Relaxed point defects in TbAl2 (P6/mmm)

Each is one defect in a periodic cell, named by the atoms that it adds and removes. Nearby atoms may have rearranged, and its site needn't be the most stable one. Unless it was free, the lattice is the bulk crystal's, which may come from another functional.

One interstitial H atom (Al6HTb3), relaxed in r2SCAN with the lattice free:
10
Lattice="4.5167 -0.0001 3.5758 -2.2584 3.9116 3.5759 -0.0001 -0.0002 10.7274" pbc="T T T"
Al 2.159 1.35 5.37
Al -0.083 2.645 5.37
Al -0.083 2.645 8.722
Al 2.191 1.35 8.946
Tb -0.083 0.151 10.734
H -0.083 2.645 10.734
Tb -2.243 3.891 10.734
Tb 2.076 3.891 10.734
Al 2.175 1.322 12.522
Al -0.083 2.645 12.746
